Relaxed structures: C2/m Ni3Sn4(001) on R-3 In6WO12(11-20)

2 cells of Ni3Sn4(001) on 1 of In6WO12(11-20), with [110] along [1-10-1]; the film is strained by +4.3% and −4.1% in the plane and +0.3% along its normal. The learned potential PET-MAD placed the film on the substrate, for up to three pairs of terminations. DFT then relaxed up to 6 Å on each side of the interface, with the rest of the substrate held and the rest of the film rigid, and the same atoms of each slab alone.

The interface (24 In, 18 Ni, 48 O, 24 Sn and 4 W atoms), relaxed in r2SCAN+rVV10:
118
Lattice="6.2417 0 0 -1.9654 7.8605 0 0 0 46.08" pbc="T T F"
O 1.068 6.941 6.511
In 3.829 1.021 6.792
O 4.795 2.816 6.932
O 1.911 1.536 7.261
O 4.51 5.465 7.351
In -0.828 7.38 7.357
In 2.416 5.689 7.665
O 3.371 7.827 7.657
O 0.695 4.392 7.777
W -0.941 3.903 8.33
O 3.308 3.826 8.957
In 1.919 2.172 9.279
O 1.117 0.064 9.428
O -0.354 2.429 9.387
O 2.121 6.324 9.62
In 5.322 0.311 9.886
O -0.801 4.948 10.032
O 3.442 0.974 10.404
In 0.295 6.832 10.715
In 3.08 4.923 10.914
O 1.833 3.044 11.199
O 3.911 6.852 11.603
In -0.04 3.641 11.855
O 1.151 5.54 12.069
O 5.603 1.555 12.263
In 3.324 1.811 12.339
O 4.17 3.898 12.352
O 1.794 0.231 12.542
W 0 0 13.202
O 2.483 7.63 13.862
O 0.107 3.962 14.053
In 0.952 6.05 14.066
O -1.326 6.306 14.141
O 3.125 2.32 14.336
In 4.316 4.219 14.55
O 0.365 1.008 14.801
O 2.445 4.836 15.186
In 1.274 2.926 15.414
In 3.985 1.004 15.74
O 0.849 6.955 15.967
O 4.894 2.922 16.352
In -1.023 7.571 16.603
O 2.134 1.61 16.817
O 4.62 5.485 17.012
In 2.341 5.741 17.087
O 3.187 7.828 17.1
O 0.811 4.161 17.291
W -0.983 3.93 17.951
O 3.465 3.699 18.611
O 1.09 0.032 18.801
In 1.935 2.119 18.814
O -0.344 2.376 18.89
O 2.143 6.25 19.084
In 5.299 0.289 19.298
O -0.637 4.937 19.548
O 3.436 0.912 19.974
In 0.256 6.89 20.198
In 3.004 4.947 20.48
O 1.823 2.988 20.724
O 4.018 6.858 21.069
In -0.076 3.622 21.237
O 1.162 5.52 21.489
O 5.625 1.528 21.787
In 3.29 1.787 21.909
O 4.112 3.839 21.853
O 1.887 0.186 22.18
W 4.18 7.859 22.765
O 2.511 7.462 23.312
O 0.103 3.926 23.352
In 0.839 6.131 23.429
O -1.268 6.271 23.586
O 3.249 2.299 24.049
In 4.319 4.262 23.988
O 0.32 0.953 24.371
In 1.305 2.876 24.586
O 2.261 5.033 24.615
Ni 6.065 0.396 26.255
Sn 4.035 1.926 26.289
Sn 3.04 5.782 26.417
Ni 5.035 4.271 26.541
Sn -0.152 6.676 26.891
Sn 0.797 2.847 27.252
Ni 2.029 7.614 27.803
Ni 3.049 3.647 28.035
Sn -0.008 0.469 28.849
Sn -1.013 4.537 29.02
Sn 3.119 1.485 29.505
Sn 2.093 5.47 29.512
Ni 0.028 6.943 29.64
Ni 1.011 2.972 29.748
Ni 1.106 0.916 31.304
Ni 0.124 4.846 31.304
Sn 5.213 2.365 31.419
Sn 4.231 6.295 31.419
Sn 2.097 3.335 32.055
Sn 1.114 7.266 32.055
Ni 5.278 0.223 32.999
Ni 4.295 4.153 32.999
Sn 1.232 1.047 33.941
Sn 0.249 4.977 33.941
Sn 4.356 2.016 34.575
Sn 3.373 5.946 34.575
Ni 2.224 3.468 34.692
Ni 1.241 7.398 34.692
Ni 2.357 1.392 36.319
Ni 1.375 5.322 36.319
Sn 0.258 2.857 36.49
Sn -0.725 6.787 36.49
Sn 3.363 3.817 37.015
Sn 2.38 7.747 37.015
Ni 0.345 0.721 38.037
Ni -0.637 4.651 38.037
Sn 2.495 1.59 39.09
Sn 1.512 5.52 39.09
Ni 4.522 0.072 39.458
Ni 3.54 4.002 39.458
Sn 5.557 2.475 39.57
Sn 4.574 6.405 39.57

The strained slab of C2/m Ni3Sn4(001) alone (18 Ni and 24 Sn atoms), relaxed in r2SCAN+rVV10:
42
Lattice="6.2417 0 0 -1.9654 7.8605 0 0 0 26.88" pbc="T T F"
Sn 3.986 1.917 6.879
Sn 3.004 5.847 6.879
Ni 6.01 0.393 6.979
Ni 5.027 4.323 6.979
Sn 0.829 2.814 7.355
Sn -0.154 6.744 7.355
Ni 2.992 3.683 8.42
Ni 2.01 7.613 8.42
Sn -0.023 0.571 9.412
Sn -1.006 4.502 9.412
Sn 3.079 1.547 9.954
Sn 2.097 5.478 9.954
Ni 0.985 3.009 10.101
Ni 0.002 6.939 10.101
Ni 1.093 0.937 11.746
Ni 0.11 4.868 11.746
Sn 5.2 2.386 11.861
Sn 4.217 6.316 11.861
Sn 2.083 3.357 12.497
Sn 1.101 7.287 12.497
Ni 5.264 0.244 13.441
Ni 4.281 4.174 13.441
Sn 1.218 1.068 14.383
Sn 0.235 4.998 14.383
Sn 4.342 2.037 15.017
Sn 3.359 5.968 15.017
Ni 2.21 3.489 15.134
Ni 1.227 7.419 15.134
Ni 2.344 1.413 16.761
Ni 1.361 5.344 16.761
Sn 0.244 2.878 16.933
Sn -0.739 6.808 16.933
Sn 3.349 3.839 17.457
Sn 2.366 7.769 17.457
Ni 0.332 0.742 18.479
Ni -0.651 4.672 18.479
Sn 2.481 1.611 19.532
Sn 1.498 5.542 19.532
Ni 4.508 0.093 19.9
Ni 3.526 4.024 19.9
Sn 5.543 2.496 20.012
Sn 4.561 6.426 20.012
